Relaxed structures: Fm-3m Al(110) on Cmcm BaZnOS(011)

5 cells of Al(110) on 1 of BaZnOS(011), with [001] along [100]; the film is strained by +1.1% and −1.1% in the plane and +0.4% along its normal. The learned potential PET-MAD placed the film on the substrate, for up to three pairs of terminations. DFT then relaxed up to 6 Å on each side of the interface, with the rest of the substrate held and the rest of the film rigid, and the same atoms of each slab alone.

The interface (Al45Ba14O14S14Zn14), relaxed in r2SCAN+rVV10:
101
Lattice="3.932 0 0 0 14.2108 0 0 0 44.8" pbc="T T F"
S 1.968 3.307 6.968
Zn 0.001 4.496 7.036
Ba 0.001 11.599 7.103
O 1.964 13.232 7.584
S 1.967 9.196 7.746
O 0.001 6.119 7.935
Ba 0.001 1.097 8.306
Zn 0 8.024 8.278
Zn 1.965 12.954 9.526
Ba 1.967 5.762 9.568
S 3.93 11.865 10.12
O 1.962 0.555 10.27
O 3.931 7.764 10.329
S 3.931 3.387 10.576
Zn 1.965 2.336 11.143
Ba 1.965 9.505 11.07
Zn 0 7.189 12.232
Ba 0 14.197 12.279
S 1.966 6.087 12.755
O 1.966 1.878 13.067
O 0 8.984 13.067
S 1.966 11.88 13.378
Ba 0 3.771 13.855
Zn 0 10.779 13.901
Zn 1.966 1.39 14.985
Ba 1.966 8.398 15.031
S 0 0.288 15.508
O 1.966 3.185 15.819
O 0 10.29 15.819
S 0 6.082 16.131
Ba 1.966 12.183 16.608
Zn 1.966 4.98 16.654
Zn 0 9.802 17.738
Ba 0 2.599 17.784
S 1.966 8.7 18.261
O 1.966 4.492 18.572
O 0 11.597 18.572
S 1.966 0.283 18.884
Ba 0 6.384 19.36
Zn 0 13.392 19.407
Zn 1.965 4.043 20.482
Ba 1.966 11.056 20.556
S 3.931 2.987 20.978
O 3.931 12.744 21.287
O 1.965 5.811 21.373
S 3.931 8.632 21.636
Ba 1.965 0.721 22.062
Zn 1.965 7.53 22.239
Ba 3.931 5.156 23.323
Zn 3.931 12.663 23.28
O 3.931 0.322 23.609
S 1.965 11.603 23.993
S 1.965 2.997 24.321
O 1.965 7.014 24.278
Ba 3.93 9.179 24.592
Zn 3.93 1.403 25.155
Al 1.964 6.628 26.099
Al 1.964 3.665 26.499
Al 1.964 11.956 26.555
Al 1.964 0.515 26.771
Al 1.964 9.24 27.089
Al 3.93 5.041 27.684
Al 3.93 2.142 27.845
Al 3.93 7.685 27.976
Al 3.93 13.383 28.035
Al 3.93 10.684 28.112
Al 1.964 3.583 29.342
Al 1.964 6.313 29.372
Al 1.964 0.716 29.457
Al 1.964 12.072 29.524
Al 1.964 9.186 29.641
Al 3.93 2.157 30.83
Al 3.93 4.938 30.85
Al 3.93 7.731 30.894
Al 3.93 10.64 30.938
Al 3.93 13.521 30.906
Al 1.964 0.708 32.326
Al 1.964 3.55 32.326
Al 1.964 6.392 32.326
Al 1.964 9.234 32.326
Al 1.964 12.076 32.326
Al 3.928 2.126 33.764
Al 3.928 4.968 33.764
Al 3.928 7.81 33.764
Al 3.928 10.652 33.764
Al 3.928 13.494 33.764
Al 1.964 0.702 35.141
Al 1.964 3.544 35.141
Al 1.964 6.386 35.141
Al 1.964 9.228 35.141
Al 1.964 12.071 35.141
Al 3.93 2.116 36.614
Al 3.93 4.958 36.614
Al 3.93 7.801 36.614
Al 3.93 10.643 36.614
Al 3.93 13.485 36.614
Al 1.965 0.694 37.939
Al 1.965 3.536 37.939
Al 1.965 6.378 37.939
Al 1.965 9.22 37.939
Al 1.965 12.062 37.939

The strained slab of Fm-3m Al(110) alone (Al45), relaxed in r2SCAN+rVV10:
45
Lattice="3.932 0 0 0 14.2108 0 0 0 25.6" pbc="T T F"
Al 1.965 0.664 7.194
Al 1.965 3.506 7.194
Al 1.965 6.348 7.194
Al 1.965 9.19 7.194
Al 1.965 12.033 7.194
Al 3.93 2.087 8.522
Al 3.93 4.929 8.522
Al 3.93 7.771 8.522
Al 3.93 10.613 8.522
Al 3.93 13.455 8.522
Al 1.964 0.671 9.983
Al 1.964 3.513 9.983
Al 1.964 6.356 9.983
Al 1.964 9.198 9.983
Al 1.964 12.04 9.983
Al 3.931 2.095 11.368
Al 3.931 4.937 11.368
Al 3.931 7.779 11.368
Al 3.931 10.621 11.368
Al 3.931 13.464 11.368
Al 1.966 0.677 12.793
Al 1.966 3.519 12.793
Al 1.966 6.362 12.793
Al 1.966 9.204 12.793
Al 1.966 12.046 12.793
Al 3.93 2.095 14.231
Al 3.93 4.938 14.231
Al 3.93 7.78 14.231
Al 3.93 10.622 14.231
Al 3.93 13.464 14.231
Al 1.966 0.672 15.608
Al 1.966 3.514 15.608
Al 1.966 6.356 15.608
Al 1.966 9.198 15.608
Al 1.966 12.04 15.608
Al 0 2.086 17.08
Al 0 4.928 17.08
Al 0 7.77 17.08
Al 0 10.613 17.08
Al 0 13.455 17.08
Al 1.967 0.663 18.406
Al 1.967 3.505 18.406
Al 1.967 6.348 18.406
Al 1.967 9.19 18.406
Al 1.967 12.032 18.406
